Relaxed crystal structures

SrTb2O4 (Pnma), relaxed in r2SCAN:
{"group": "Pnma", "cell": {"a": 10.082, "b": 3.433, "c": 11.969}, "sites": [["Sr", "4c", 0.2486, 0.25, 0.1494], ["Tb", "4c", 0.0799, 0.25, 0.3885], ["Tb", "4c", 0.0756, 0.25, 0.8885], ["O", "4c", 0.0734, 0.25, 0.5784], ["O", "4c", 0.287, 0.25, 0.8229], ["O", "4c", 0.3722, 0.25, 0.5191], ["O", "4c", 0.4878, 0.25, 0.2837]]}

Ba2TbSbO6 (Fm-3m), relaxed in r2SCAN:
{"group": "Fm-3m", "cell": {"a": 8.458}, "sites": [["Ba", "8c", 0.25, 0.25, 0.25], ["Tb", "4a", 0, 0, 0], ["Sb", "4b", 0.5, 0.5, 0.5], ["O", "24e", 0.2646, 0, 0]]}

Tb3GaO6 (Cmc21), relaxed in r2SCAN:
{"group": "Cmc2_1", "cell": {"a": 8.885, "b": 11.135, "c": 5.429}, "sites": [["Tb", "4a", 0, 0.1026, 0], ["Tb", "8b", 0.1929, 0.3946, 0.0473], ["Ga", "4a", 0, 0.3071, 0.5786], ["O", "4a", 0, 0.2841, 0.2439], ["O", "4a", 0, 0.4606, 0.7187], ["O", "8b", 0.1573, 0.237, 0.7549], ["O", "8b", 0.1601, 0.0158, 0.2747]]}

NaTbGeO4 (Pnma), relaxed in r2SCAN:
{"group": "Pnma", "cell": {"a": 11.459, "b": 6.47, "c": 5.274}, "sites": [["Na", "4a", 0, 0, 0], ["Tb", "4c", 0.2223, 0.25, 0.4973], ["Ge", "4c", 0.4038, 0.25, 0.0574], ["O", "4c", 0.0453, 0.25, 0.3212], ["O", "4c", 0.3908, 0.25, 0.7309], ["O", "8d", 0.1723, 0.543, 0.7093]]}

TbNbO4 (C2/c), relaxed in r2SCAN:
{"group": "C2/c", "cell": {"a": 7.106, "b": 11.018, "c": 5.104, "beta": 131.81}, "sites": [["Tb", "4e", 0, 0.1284, 0.25], ["Nb", "4e", 0, 0.6081, 0.25], ["O", "8f", 0.1593, 0.2898, 0.6612], ["O", "8f", 0.2466, 0.4675, 0.1997]]}

TbTaO4 (I41/a), relaxed in r2SCAN:
{"group": "I4_1/a", "origin": 2, "cell": {"a": 5.211, "c": 11.003}, "sites": [["Ta", "4a", 0, 0.25, 0.125], ["Tb", "4b", 0, 0.25, 0.625], ["O", "16f", 0.1778, 0.0018, 0.2153]]}
